Relaxed point defects in Rb2GaSb2 (Pnma)

Each is one defect in a periodic cell, named by the atoms that it adds and removes. Nearby atoms may have rearranged, and its site needn't be the most stable one. Unless it was free, the lattice is the bulk crystal's, which may come from another functional.

One interstitial Ga atom (Ga17Rb32Sb32, charge +3), relaxed in r2SCAN+rVV10:
81
Lattice="0 10.7085 -9.2291 0 10.7085 9.2291 15.4173 0 0" pbc="T T T"
Rb 4.27 11.197 -7.929
Rb 0.311 11.059 -7.289
Rb 8.145 11.129 -6.675
Ga 2.934 8.012 -6.477
Sb 2.879 14.314 -5.754
Rb 11.977 11.04 -5.735
Sb 5.433 8.016 -5.551
Ga 14.113 7.996 -5.602
Sb 9.944 7.999 -4.704
Sb 5.453 13.797 -4.694
Sb 1.098 8.004 -4.647
Sb 14.409 13.439 -4.618
Rb 3.496 5.448 -3.675
Rb 3.479 10.56 -3.662
Ga 1.329 13.748 -3.676
Sb 12.549 7.997 -3.574
Sb 10.051 13.325 -3.515
Rb 3.393 16.67 -2.934
Rb 7.423 5.729 -2.693
Rb 7.401 10.259 -2.697
Ga 12.57 13.351 -2.734
Rb 7.449 16.517 -2.625
Rb 15.131 5.606 -2.166
Rb 15.096 10.386 -2.159
Ga 4.88 13.582 -2.159
Rb 14.966 16.521 -1.934
Sb 2.365 2.547 -1.364
Sb 2.33 13.46 -1.331
Ga 9.187 2.632 -1.106
Rb 11.146 5.746 -1.118
Rb 11.119 10.26 -1.135
Ga 9.15 13.381 -1.12
Rb 11.173 16.427 -1.083
Sb 4.431 7.981 -0.978
Sb 5.01 18.708 -0.696
Sb 6.74 2.563 -0.319
Sb 6.711 13.453 -0.315
Sb 13.28 2.617 -0.247
Sb 13.254 13.394 -0.247
Sb 8.541 7.993 0.16
Sb 2.316 18.718 0.243
Sb 8.793 18.728 0.227
Rb 4.331 4.833 0.605
Rb 4.335 11.142 0.568
Sb 2.107 8.007 0.656
Sb 10.683 13.342 0.941
Sb 10.715 2.673 0.956
Ga 6.112 7.99 1.028
Sb 12.967 8.018 1.206
Sb 13.175 18.71 1.222
Rb 4.256 15.527 1.315
Ga 6.49 18.715 1.347
Rb 15.367 11.07 1.737
Rb 15.34 4.972 1.764
Rb 0.303 15.668 1.924
Ga 10.437 8.003 1.995
Ga 10.649 18.718 2.031
Rb 8.054 4.927 2.49
Rb 8.048 11.063 2.47
Rb 8.133 15.6 2.547
Ga 2.773 6.581 2.994
Ga 2.79 9.441 2.986
Sb 2.926 12.404 3.445
Rb 11.826 4.976 3.541
Sb 5.121 7.995 3.507
Rb 11.828 11.049 3.529
Rb 11.983 15.659 3.484
Ga 13.953 8.018 3.586
Sb 1.001 8.023 4.525
Sb 9.823 8.01 4.505
Sb 5.493 12.931 4.522
Sb 14.437 13.268 4.596
Ga 1.367 12.953 5.52
Sb 12.425 8.01 5.63
Sb 10.082 13.394 5.727
Rb 3.449 10.049 6.276
Ga 12.606 13.357 6.491
Rb 7.484 10.215 6.611
Ga 4.919 13.138 7.057
Rb 14.998 10.209 7.303
Rb 11.21 10.296 8.167

One interstitial Ga atom (Ga17Rb32Sb32, charge -1), relaxed in r2SCAN+rVV10:
81
Lattice="0 10.7085 -9.2291 0 10.7085 9.2291 15.4173 0 0" pbc="T T T"
Rb 4.054 10.972 -8.205
Rb 0.268 11.115 -7.253
Rb 7.931 11.024 -6.652
Ga 2.764 7.964 -6.636
Sb 5.304 7.977 -5.893
Rb 11.878 11.255 -5.82
Ga 13.984 8.13 -5.675
Sb 2.958 13.219 -5.611
Sb 0.969 8.012 -4.756
Sb 9.875 8.196 -4.812
Sb 14.44 13.404 -4.493
Sb 5.536 13.225 -4.433
Sb 12.45 8.187 -3.628
Ga 1.422 13.274 -3.566
Rb 3.481 16.316 -3.569
Rb 3.405 5.684 -3.469
Rb 3.535 10.157 -3.421
Rb 7.324 5.906 -3.314
Sb 10.104 13.432 -3.342
Rb 7.48 10.391 -2.598
Ga 12.646 13.439 -2.61
Rb 7.321 16.444 -2.462
Rb 15.135 16.439 -2.062
Ga 4.81 2.638 -1.974
Rb 15.031 5.736 -1.997
Rb 15.141 10.299 -1.993
Ga 4.882 13.284 -1.935
Sb 2.25 2.634 -1.237
Sb 2.35 13.263 -1.159
Ga 8.835 3.342 -1.082
Rb 11.115 5.928 -1.116
Rb 11.223 16.487 -1.081
Sb 4.669 18.67 -1.074
Sb 5.012 7.849 -1.02
Rb 11.352 10.436 -1.035
Ga 9.153 13.409 -0.947
Sb 6.594 2.315 -0.125
Sb 6.718 13.365 -0.08
Sb 13.336 13.458 -0.108
Sb 13.068 2.853 -0.037
Ga 7.667 5.392 -0.001
Sb 2.33 7.854 0.026
Sb 8.792 8.417 0.142
Sb 2.071 18.657 0.092
Sb 8.688 18.757 0.068
Ga 6.257 18.708 0.943
Sb 10.396 2.871 1.026
Rb 4.275 4.809 1.146
Ga 6.547 7.417 1.12
Rb 4.404 10.861 1.093
Sb 10.743 13.448 1.069
Rb 4.177 15.623 1.082
Sb 13.06 18.854 1.145
Sb 13.137 8.093 1.246
Ga 10.528 18.834 1.921
Rb 0.367 4.973 1.969
Ga 10.582 8.096 1.987
Rb 0.349 11.045 2.017
Rb 0.261 15.681 2.053
Rb 8.088 15.671 2.446
Ga 2.92 7.933 2.573
Rb 8.006 11.066 2.662
Rb 8.082 4.797 3.287
Rb 11.995 5.03 3.471
Sb 5.421 7.907 3.453
Ga 14.055 8.074 3.647
Rb 11.858 11.107 3.621
Sb 2.903 13.342 3.554
Rb 11.913 15.804 3.563
Sb 1.081 7.99 4.457
Sb 9.888 8.031 4.515
Sb 5.497 13.393 4.725
Sb 14.301 13.422 4.767
Rb 3.507 10.317 5.644
Ga 1.323 13.345 5.591
Sb 12.481 8.08 5.69
Sb 9.952 13.555 5.798
Rb 7.377 10.374 6.579
Ga 12.46 13.505 6.65
Rb 15.033 10.37 7.208
Rb 10.985 10.566 8.129

One interstitial Ga atom (Ga17Rb32Sb32, charge -3), loosely relaxed in r2SCAN+rVV10:
81
Lattice="0 10.7085 -9.2291 0 10.7085 9.2291 15.4173 0 0" pbc="T T T"
Rb 4.176 11.08 -8.197
Rb 0.283 11.091 -7.25
Rb 8.051 11.048 -6.731
Ga 2.802 8.042 -6.616
Sb 5.341 8.037 -5.855
Ga 14.006 8.058 -5.669
Rb 11.945 11.133 -5.67
Sb 2.909 13.291 -5.612
Sb 9.879 8.099 -4.757
Sb 0.991 7.992 -4.745
Sb 14.412 13.424 -4.484
Sb 5.48 13.244 -4.429
Rb 3.491 5.659 -3.572
Sb 12.482 8.109 -3.612
Rb 3.503 16.388 -3.592
Ga 1.388 13.347 -3.548
Rb 3.46 10.229 -3.423
Sb 10.09 13.369 -3.322
Rb 7.367 10.397 -2.797
Rb 7.376 5.877 -2.75
Ga 12.63 13.452 -2.591
Rb 7.344 16.513 -2.522
Rb 15.08 16.504 -2.06
Ga 4.938 2.662 -1.97
Rb 15.2 5.632 -2.029
Rb 15.139 10.284 -1.961
Ga 4.868 13.326 -1.911
Sb 2.346 2.602 -1.309
Sb 4.86 7.889 -1.076
Sb 2.324 13.335 -1.145
Rb 11.151 16.465 -1.111
Sb 4.703 18.733 -1.06
Rb 11.56 5.792 -1.04
Rb 11.462 10.42 -1.001
Ga 9.134 13.346 -0.928
Ga 9.073 3.627 -0.761
Sb 6.735 2.49 -0.12
Sb 13.311 2.631 -0.073
Sb 6.705 13.464 -0.066
Sb 13.321 13.501 -0.087
Sb 2.215 7.927 0.04
Sb 8.663 8.914 0.051
Sb 2.109 18.732 0.113
Sb 8.701 18.737 0.112
Ga 8.688 6.008 0.475
Ga 6.611 7.431 0.951
Rb 4.524 10.815 1.025
Ga 6.275 18.725 0.975
Sb 10.696 2.591 1.102
Rb 4.319 4.889 1.056
Sb 10.721 13.478 1.089
Rb 4.198 15.694 1.073
Sb 13.066 18.772 1.165
Sb 13.053 8.03 1.26
Ga 10.31 7.63 1.798
Rb 0.289 5.043 1.999
Rb 0.374 10.988 2.006
Rb 0.317 15.654 2.025
Ga 10.54 18.775 1.972
Ga 2.895 7.957 2.57
Rb 8.067 15.684 2.652
Rb 8.01 11.045 2.768
Rb 8.039 4.579 3.254
Sb 5.415 7.886 3.343
Rb 11.87 5.048 3.513
Sb 3.021 13.305 3.485
Ga 13.988 8.059 3.643
Rb 11.761 10.999 3.552
Rb 11.929 15.723 3.623
Sb 1.038 8.019 4.457
Sb 9.769 8.003 4.496
Sb 14.384 13.35 4.699
Sb 5.596 13.408 4.714
Ga 1.42 13.3 5.51
Rb 3.609 10.3 5.575
Sb 12.394 8.062 5.674
Sb 10.045 13.599 6.002
Ga 12.583 13.38 6.64
Rb 7.513 10.476 6.664
Rb 15.067 10.341 7.147
Rb 11.052 10.47 8.117

One interstitial Ga atom (Ga17Rb32Sb32, charge +2, atomic moments summing to 0.5 μB), relaxed in r2SCAN+rVV10:
81
Lattice="0 10.7085 -9.2291 0 10.7085 9.2291 15.4173 0 0" pbc="T T T"
Ga 8.581 11.32 -8.585
Rb 4.261 11.153 -8.082
Rb 0.341 11.105 -7.19
Ga 2.829 8.05 -6.641
Sb 5.352 8.029 -5.81
Rb 11.903 11.129 -5.654
Ga 14.049 8.063 -5.649
Sb 2.931 13.435 -5.602
Rb 7.824 10.928 -5.472
Sb 1.039 8.021 -4.758
Sb 9.913 7.991 -4.732
Sb 14.382 13.371 -4.462
Sb 5.495 13.492 -4.394
Rb 3.493 5.699 -3.565
Sb 12.503 8.011 -3.6
Ga 1.374 13.41 -3.565
Rb 3.466 10.361 -3.503
Rb 3.45 16.489 -3.477
Sb 10.042 13.404 -3.346
Rb 7.387 5.804 -2.688
Ga 12.584 13.403 -2.573
Rb 7.375 16.469 -2.619
Ga 4.867 2.545 -2.097
Rb 7.313 10.383 -2.073
Rb 15.151 5.721 -2.03
Rb 15.104 10.338 -2.022
Rb 15.097 16.424 -2.032
Ga 4.831 13.458 -1.897
Ga 9.154 2.729 -1.254
Sb 2.379 2.601 -1.246
Sb 2.294 13.407 -1.157
Rb 11.257 5.698 -1.127
Rb 11.207 10.318 -1.053
Sb 4.739 7.96 -1.05
Ga 9.084 13.434 -0.96
Rb 11.124 16.513 -1.014
Sb 4.813 18.841 -1.038
Sb 6.782 2.572 -0.217
Sb 13.274 2.563 -0.165
Sb 13.253 13.411 -0.067
Sb 6.673 13.48 -0.034
Sb 8.736 7.877 0.128
Sb 2.14 7.979 0.092
Sb 2.195 18.798 0.071
Sb 8.722 19.299 0.153
Sb 10.621 2.553 0.904
Rb 4.232 4.916 1.037
Ga 6.306 7.954 0.99
Ga 6.278 18.899 1.039
Rb 4.197 11.042 1.061
Sb 10.647 13.403 1.071
Rb 4.204 15.763 1.066
Sb 13.066 7.962 1.173
Sb 13.101 18.854 1.183
Rb 0.304 4.963 2.044
Ga 10.547 7.953 1.995
Rb 0.333 11.049 1.966
Rb 0.368 15.692 1.952
Ga 10.613 18.909 2.019
Rb 8.059 11.029 2.512
Rb 7.998 4.891 2.645
Ga 2.829 7.975 2.592
Rb 8.037 15.701 2.646
Sb 5.363 7.978 3.378
Rb 12.057 15.731 3.427
Rb 11.893 4.887 3.496
Rb 12.004 11.001 3.462
Sb 3 13.391 3.533
Ga 14.036 7.959 3.55
Sb 1.014 8.028 4.458
Sb 9.888 7.969 4.498
Sb 5.599 13.357 4.664
Sb 14.465 13.377 4.677
Sb 12.508 7.891 5.597
Rb 3.484 10.293 5.602
Ga 1.455 13.354 5.581
Sb 10.15 13.428 5.65
Rb 7.372 10.271 6.297
Ga 12.664 13.403 6.533
Rb 15.178 10.288 7.18
Rb 11.397 10.304 7.856

One interstitial Ga atom (Ga17Rb32Sb32, charge -2, atomic moments summing to 0.4 μB), relaxed in r2SCAN+rVV10:
81
Lattice="0 10.7085 -9.2291 0 10.7085 9.2291 15.4173 0 0" pbc="T T T"
Rb 4.171 11.069 -8.19
Rb 0.283 11.091 -7.247
Rb 8.045 11.041 -6.744
Ga 2.811 8.031 -6.63
Sb 5.347 8.034 -5.861
Ga 14.021 8.072 -5.678
Rb 11.942 11.144 -5.69
Sb 2.9 13.286 -5.608
Sb 1.007 7.993 -4.754
Sb 9.886 8.108 -4.768
Sb 14.415 13.419 -4.479
Sb 5.471 13.252 -4.43
Rb 3.512 5.674 -3.553
Sb 12.49 8.128 -3.628
Rb 3.478 16.382 -3.568
Ga 1.387 13.337 -3.542
Rb 3.485 10.212 -3.425
Sb 10.099 13.367 -3.32
Rb 7.397 5.876 -2.819
Rb 7.418 10.44 -2.829
Ga 12.636 13.44 -2.585
Rb 7.342 16.505 -2.505
Ga 4.934 2.657 -1.976
Rb 15.193 5.645 -2.034
Rb 15.145 10.291 -1.991
Rb 15.08 16.498 -2.049
Ga 4.864 13.324 -1.915
Sb 2.353 2.625 -1.293
Rb 11.506 5.821 -1.09
Sb 2.326 13.321 -1.142
Rb 11.163 16.464 -1.099
Sb 4.708 18.737 -1.058
Sb 4.915 7.894 -1.022
Rb 11.448 10.417 -1.007
Ga 9.136 13.36 -0.931
Ga 9.052 3.578 -0.798
Sb 6.719 2.498 -0.112
Sb 13.299 2.665 -0.074
Sb 6.706 13.443 -0.073
Sb 13.32 13.478 -0.082
Sb 2.264 7.938 0.038
Sb 8.684 8.774 -0.029
Sb 2.109 18.724 0.101
Sb 8.711 18.744 0.105
Ga 8.639 5.952 0.467
Ga 6.579 7.481 1.011
Ga 6.285 18.728 0.972
Sb 10.693 2.67 1.1
Rb 4.3 4.862 1.1
Rb 4.462 10.877 1.077
Sb 10.719 13.462 1.087
Rb 4.201 15.693 1.074
Sb 13.076 18.774 1.158
Sb 13.014 8 1.261
Ga 10.303 7.615 1.84
Rb 0.289 5.03 2
Rb 0.353 11.012 2.006
Rb 0.316 15.656 2.031
Ga 10.55 18.773 1.964
Ga 2.898 7.951 2.579
Rb 8.067 15.689 2.618
Rb 8.031 11.055 2.698
Rb 8.066 4.54 3.293
Sb 5.424 7.889 3.379
Rb 11.895 5.026 3.549
Sb 3.007 13.328 3.51
Ga 13.975 8.064 3.633
Rb 11.78 11.019 3.571
Rb 11.939 15.727 3.605
Sb 1.027 8.021 4.445
Sb 9.767 7.997 4.491
Sb 14.382 13.344 4.707
Sb 5.596 13.401 4.712
Ga 1.412 13.306 5.535
Rb 3.586 10.306 5.596
Sb 12.384 8.066 5.668
Sb 10.042 13.594 5.982
Ga 12.58 13.394 6.639
Rb 7.506 10.485 6.671
Rb 15.068 10.338 7.163
Rb 11.065 10.484 8.129

One interstitial Sb atom (Ga16Rb32Sb33, charge +1), relaxed in r2SCAN+rVV10:
81
Lattice="0 10.7085 -9.2291 0 10.7085 9.2291 15.4173 0 0" pbc="T T T"
Rb 4.431 11.266 -8.093
Rb 0.42 11.115 -7.216
Ga 2.931 8.139 -6.624
Sb 5.447 8.105 -5.769
Rb 11.97 11.095 -5.766
Ga 14.109 8.058 -5.645
Rb 8.046 11.087 -5.645
Sb 2.992 13.473 -5.579
Sb 1.104 8.069 -4.763
Sb 9.966 8.007 -4.688
Sb 14.44 13.357 -4.47
Sb 5.554 13.516 -4.373
Rb 3.487 5.747 -3.562
Sb 12.574 8.027 -3.584
Ga 1.427 13.444 -3.55
Rb 3.513 10.416 -3.518
Rb 3.522 16.552 -3.426
Sb 10.107 13.348 -3.318
Rb 7.342 5.912 -2.759
Ga 12.65 13.335 -2.58
Rb 7.482 16.396 -2.526
Rb 7.322 10.385 -2.229
Ga 4.813 2.755 -2.042
Rb 15.111 5.729 -1.998
Rb 15.164 10.344 -2.027
Rb 15.144 16.42 -2
Ga 4.879 13.469 -1.88
Ga 8.925 2.599 -1.371
Sb 2.314 2.695 -1.201
Rb 11.09 5.625 -1.201
Rb 11.243 10.276 -1.071
Sb 2.34 13.459 -1.137
Sb 4.695 8.049 -1.035
Rb 11.318 16.359 -1.016
Sb 4.951 18.884 -0.993
Ga 9.153 13.374 -0.925
Sb 6.668 3.18 -0.227
Sb 12.993 2.428 -0.058
Sb 13.345 13.332 -0.078
Sb 6.728 13.45 -0.024
Sb 8.709 7.955 0.115
Sb 2.101 8.075 0.123
Sb 8.858 18.648 0.147
Sb 2.318 18.884 0.079
Sb 8.118 0.396 0.157
Sb 10.304 2.524 0.904
Ga 6.28 8.024 0.989
Rb 4.073 5.064 1.088
Sb 13.071 7.872 1.148
Rb 4.21 11.112 1.109
Sb 10.749 13.337 1.082
Rb 4.301 15.796 1.148
Ga 6.451 18.885 1.091
Sb 13.156 18.79 1.191
Ga 10.547 7.908 1.957
Rb 0.308 11.061 2.029
Rb 0.382 15.717 2
Ga 10.651 18.743 2.036
Rb 0.304 4.94 2.052
Rb 8.104 11.066 2.489
Ga 2.792 8.07 2.626
Rb 7.904 5.038 2.709
Rb 8.133 15.681 2.657
Rb 11.871 4.789 3.43
Sb 5.328 8.058 3.381
Ga 14.033 7.888 3.537
Rb 12.01 10.927 3.487
Rb 12.059 15.727 3.477
Sb 2.918 13.395 3.577
Sb 9.905 7.891 4.464
Sb 0.994 8.033 4.5
Sb 5.525 13.395 4.701
Sb 14.375 13.337 4.767
Sb 12.509 7.815 5.582
Ga 1.378 13.388 5.633
Sb 10.072 13.38 5.58
Rb 3.433 10.35 5.74
Rb 7.32 10.143 6.046
Ga 12.525 13.321 6.591
Rb 15.078 10.277 7.253
Rb 11.174 10.179 7.821

One interstitial Sb atom (Ga16Rb32Sb33, charge +3), relaxed in r2SCAN+rVV10:
81
Lattice="0 10.7085 -9.2291 0 10.7085 9.2291 15.4173 0 0" pbc="T T T"
Rb 4.34 10.962 -8.08
Rb 0.416 10.948 -7.139
Rb 8.097 11.029 -6.654
Ga 2.901 7.913 -6.571
Sb 3.029 13.413 -5.766
Sb 5.423 7.89 -5.723
Rb 11.976 11.054 -5.75
Ga 14.084 7.987 -5.593
Sb 1.091 7.921 -4.698
Sb 9.913 8.01 -4.706
Sb 5.637 13.445 -4.642
Sb 14.469 13.378 -4.623
Rb 3.58 10.359 -3.67
Ga 1.47 13.378 -3.737
Rb 3.529 5.54 -3.605
Sb 12.514 7.997 -3.566
Sb 10.095 13.371 -3.521
Rb 3.513 16.401 -3.351
Ga 12.622 13.397 -2.785
Rb 7.413 5.745 -2.702
Rb 7.451 10.359 -2.668
Rb 7.541 16.428 -2.605
Rb 15.114 10.391 -2.214
Ga 4.906 2.517 -2.114
Rb 15.057 5.679 -2.108
Ga 5 13.436 -2.131
Rb 15.166 16.37 -2.088
Sb 2.438 13.365 -1.35
Sb 2.366 2.663 -1.255
Ga 9.155 2.603 -1.122
Rb 11.102 5.738 -1.114
Rb 11.15 10.316 -1.14
Ga 9.255 13.413 -1.1
Rb 11.276 16.459 -1.088
Sb 4.491 8.083 -0.896
Sb 4.914 18.532 -0.906
Sb 6.736 2.523 -0.286
Sb 13.33 13.459 -0.312
Sb 6.847 13.571 -0.271
Sb 13.234 2.619 -0.2
Sb 2.261 18.622 0.137
Sb 8.549 8.007 0.228
Sb 8.79 18.71 0.167
Sb 2.091 8.592 0.523
Rb 4.535 11.367 0.739
Rb 4.437 4.769 0.854
Sb 10.656 2.638 0.953
Sb 10.799 13.378 0.95
Sb 12.991 8.021 1.126
Ga 6.146 8.2 1.097
Ga 6.424 18.607 1.141
Rb 4.235 15.519 1.183
Sb 13.14 18.735 1.237
Rb 15.264 11.307 1.729
Rb 0.231 4.619 1.761
Rb 0.291 15.692 1.926
Ga 10.489 8.015 2.021
Ga 10.608 18.722 2.022
Rb 8.179 11.223 2.51
Rb 8.124 4.843 2.581
Rb 8.152 15.641 2.552
Sb 2.714 6.964 2.754
Ga 2.701 9.982 2.981
Rb 11.965 4.948 3.466
Ga 13.956 8.061 3.486
Sb 5.047 8.556 3.521
Sb 2.879 12.829 3.517
Rb 11.977 15.692 3.506
Rb 11.865 11.067 3.571
Sb 9.917 7.995 4.538
Sb 0.962 8.399 4.465
Sb 5.483 13.013 4.57
Sb 14.412 13.315 4.684
Sb 12.547 8.007 5.604
Ga 1.334 13.151 5.638
Sb 10.054 13.396 5.719
Rb 3.364 10.209 6.373
Ga 12.56 13.38 6.542
Rb 7.433 10.182 6.609
Rb 14.983 10.25 7.499
Rb 11.181 10.281 8.115

One interstitial Sb atom (Ga16Rb32Sb33, charge -1), relaxed in r2SCAN+rVV10:
81
Lattice="0 10.7085 -9.2291 0 10.7085 9.2291 15.4173 0 0" pbc="T T T"
Rb 4.247 11.106 -8.163
Sb 13.005 9.501 -8.001
Rb 0.497 11.288 -7.112
Ga 2.833 8.074 -6.672
Rb 8.146 11.013 -6.715
Sb 5.377 8.069 -5.885
Ga 13.938 8.083 -5.868
Sb 3.015 13.481 -5.652
Rb 11.779 11.214 -5.329
Sb 0.965 8.087 -4.875
Sb 9.893 8.067 -4.756
Sb 5.608 13.436 -4.489
Sb 14.411 13.507 -4.452
Rb 3.48 5.775 -3.623
Sb 12.533 8.08 -3.631
Rb 3.494 10.37 -3.62
Ga 1.428 13.458 -3.619
Rb 3.474 16.492 -3.529
Sb 10.018 13.45 -3.3
Rb 7.414 5.767 -2.654
Rb 7.427 10.371 -2.648
Ga 12.596 13.425 -2.556
Rb 7.354 16.458 -2.578
Rb 15.113 5.773 -2.095
Rb 15.12 10.378 -2.094
Ga 4.904 2.723 -1.986
Ga 4.912 13.417 -1.988
Rb 15.081 16.465 -1.906
Rb 10.984 16.416 -1.324
Sb 2.366 2.724 -1.221
Sb 2.374 13.41 -1.226
Rb 11.19 5.791 -1.117
Sb 4.727 8.069 -1.087
Rb 11.211 10.342 -1.084
Sb 4.802 18.774 -1.078
Ga 9.105 2.736 -0.918
Ga 9.108 13.399 -0.895
Sb 6.679 2.742 -0.073
Sb 13.276 2.765 -0.1
Sb 6.677 13.4 -0.067
Sb 13.281 13.363 -0.072
Sb 2.185 18.778 0.044
Sb 2.119 8.067 0.069
Sb 8.706 8.066 0.107
Sb 8.775 18.774 0.07
Rb 4.192 5.042 1.029
Ga 6.279 8.065 0.962
Rb 4.19 11.096 1.034
Ga 6.375 18.777 0.962
Sb 10.702 2.712 1.083
Sb 10.704 13.42 1.108
Rb 4.235 15.744 1.071
Sb 13.039 8.045 1.214
Sb 13.028 17.367 1.229
Ga 10.726 18.772 1.925
Rb 0.299 5.034 2.005
Ga 10.505 8.055 2.003
Rb 0.298 11.086 2.004
Rb 0.498 15.58 2.153
Rb 8.141 15.834 2.525
Rb 8.009 5.02 2.6
Ga 2.786 8.058 2.584
Rb 8.014 11.11 2.608
Sb 5.327 8.066 3.356
Rb 11.904 5.01 3.569
Ga 14 8.047 3.598
Rb 11.914 11.091 3.562
Sb 3.004 13.362 3.583
Rb 11.789 15.648 3.898
Sb 0.996 8.059 4.48
Sb 9.851 8.054 4.521
Sb 5.597 13.407 4.742
Sb 14.407 13.322 4.765
Ga 1.416 13.382 5.617
Sb 12.473 8.048 5.65
Rb 3.464 10.353 5.703
Sb 10.009 13.379 5.903
Rb 7.346 10.38 6.644
Ga 12.586 13.404 6.649
Rb 15.065 10.363 7.31
Rb 10.973 10.415 7.878

One interstitial Sb atom (Ga16Rb32Sb33, charge -3), loosely relaxed in r2SCAN+rVV10:
81
Lattice="0 10.7085 -9.2291 0 10.7085 9.2291 15.4173 0 0" pbc="T T T"
Rb 4.174 11.05 -8.284
Rb 0.348 11.049 -7.132
Ga 2.827 7.965 -6.74
Rb 8.002 11.039 -6.691
Sb 5.379 8.018 -5.995
Sb 3.048 13.474 -5.773
Ga 13.99 8.035 -5.651
Rb 11.914 11.063 -5.591
Sb 1.01 8.003 -4.867
Sb 9.868 8.03 -4.72
Sb 5.637 13.397 -4.55
Sb 14.389 13.352 -4.419
Rb 3.7 5.607 -3.884
Rb 3.669 10.379 -3.813
Ga 1.464 13.342 -3.73
Sb 12.48 8.033 -3.551
Rb 3.518 16.367 -3.573
Sb 10.122 13.355 -3.224
Rb 7.702 5.597 -2.6
Rb 7.679 10.448 -2.621
Rb 7.41 16.392 -2.6
Ga 12.662 13.38 -2.471
Ga 4.961 2.687 -2.075
Rb 15.234 5.653 -1.992
Rb 15.231 10.356 -2.001
Ga 4.939 13.359 -2.038
Rb 15.08 16.385 -1.931
Sb 2.613 7.902 -1.565
Sb 2.416 2.597 -1.374
Sb 5.397 8.016 -1.405
Sb 2.393 13.355 -1.323
Sb 4.726 18.743 -1.181
Rb 11.188 16.374 -0.959
Rb 11.382 5.767 -0.853
Rb 11.381 10.32 -0.86
Ga 9.143 2.688 -0.849
Ga 9.123 13.348 -0.848
Sb 6.671 2.696 -0.103
Sb 6.659 13.297 -0.077
Sb 2.121 18.722 -0.005
Sb 13.329 2.676 0.078
Sb 13.306 13.404 0.056
Sb 8.741 18.756 0.068
Sb 8.843 8.037 0.227
Rb 4.011 5.235 0.667
Sb 1.268 8.106 0.84
Rb 3.962 10.679 0.77
Ga 6.295 18.75 0.846
Rb 4.2 15.69 0.91
Ga 6.372 8.033 0.956
Sb 10.698 2.721 1.206
Sb 10.686 13.365 1.201
Sb 13.026 18.728 1.203
Sb 13.046 8.058 1.513
Ga 10.507 18.716 1.99
Rb 0.339 15.697 2.065
Ga 10.512 8.035 2.207
Rb 0.187 4.94 2.29
Rb 0.201 11.164 2.292
Rb 7.987 15.735 2.524
Rb 7.919 5.072 2.553
Rb 7.956 10.974 2.557
Ga 2.758 7.566 2.891
Sb 5.414 7.992 3.352
Sb 3.092 13.28 3.412
Rb 11.934 15.71 3.653
Rb 11.87 5.04 3.768
Rb 11.857 11.049 3.762
Ga 14.031 8.075 3.902
Sb 9.773 8.03 4.713
Sb 5.68 13.329 4.651
Sb 1.003 8.067 4.835
Sb 14.407 13.431 4.811
Rb 3.61 10.328 5.512
Ga 1.492 13.31 5.455
Sb 12.396 8.041 5.892
Sb 10.152 13.426 6.012
Rb 7.425 10.377 6.641
Ga 12.69 13.492 6.776
Rb 15.097 10.394 7.32
Rb 11.229 10.42 8.289

One interstitial Sb atom (Ga16Rb32Sb33, charge +2, atomic moments summing to 0.4 μB), relaxed in r2SCAN+rVV10:
81
Lattice="0 10.7085 -9.2291 0 10.7085 9.2291 15.4173 0 0" pbc="T T T"
Rb 4.307 10.971 -8.114
Rb 0.39 10.957 -7.175
Ga 2.882 7.952 -6.593
Rb 8.089 11.024 -6.642
Sb 5.407 7.921 -5.751
Sb 3.022 13.375 -5.756
Rb 11.967 11.051 -5.736
Ga 14.064 7.995 -5.591
Sb 1.074 7.96 -4.712
Sb 9.901 8.015 -4.703
Sb 5.628 13.414 -4.626
Sb 14.465 13.365 -4.607
Ga 1.468 13.365 -3.725
Rb 3.51 5.576 -3.608
Sb 12.503 8.012 -3.556
Rb 3.574 10.347 -3.646
Sb 10.106 13.375 -3.5
Rb 3.519 16.392 -3.389
Ga 12.636 13.384 -2.754
Rb 7.381 5.714 -2.674
Rb 7.433 10.344 -2.653
Rb 7.516 16.44 -2.627
Rb 15.118 10.383 -2.173
Ga 4.911 2.587 -2.06
Rb 15.074 5.688 -2.093
Ga 4.991 13.426 -2.115
Rb 15.156 16.384 -2.088
Sb 2.358 2.671 -1.251
Sb 2.434 13.377 -1.338
Ga 9.15 2.612 -1.084
Rb 11.117 5.723 -1.114
Rb 11.163 10.317 -1.126
Ga 9.234 13.419 -1.089
Rb 11.27 16.443 -1.084
Sb 4.553 8.032 -0.952
Sb 4.882 18.569 -0.935
Sb 13.318 13.434 -0.267
Sb 6.747 2.499 -0.22
Sb 13.234 2.618 -0.199
Sb 6.827 13.564 -0.248
Sb 2.234 18.643 0.118
Sb 8.588 8.019 0.176
Sb 8.781 18.699 0.159
Sb 2.096 8.468 0.429
Rb 4.512 11.304 0.74
Rb 4.426 4.76 0.856
Sb 10.664 2.641 0.983
Sb 10.766 13.385 0.97
Sb 13.01 8.01 1.135
Ga 6.184 8.099 1.07
Ga 6.403 18.626 1.111
Rb 4.233 15.554 1.164
Sb 13.126 18.73 1.238
Rb 0.223 4.597 1.766
Rb 15.365 11.294 1.791
Ga 10.496 8.01 1.992
Rb 0.311 15.682 1.961
Ga 10.593 18.723 2.022
Rb 8.117 11.2 2.537
Rb 8.092 4.88 2.571
Rb 8.122 15.643 2.577
Sb 2.686 6.932 2.723
Ga 2.758 9.898 2.962
Rb 11.957 4.956 3.483
Ga 13.965 8.045 3.508
Sb 5.17 8.369 3.483
Sb 2.927 13.003 3.534
Rb 11.956 15.686 3.521
Rb 11.885 11.067 3.552
Sb 9.889 8.009 4.505
Sb 0.961 8.319 4.496
Sb 5.523 13.164 4.641
Sb 14.407 13.345 4.684
Sb 12.512 8.012 5.607
Ga 1.37 13.247 5.606
Sb 10.043 13.383 5.749
Rb 3.428 10.265 6.238
Ga 12.566 13.368 6.537
Rb 7.436 10.224 6.611
Rb 15.015 10.322 7.38
Rb 11.188 10.287 8.138
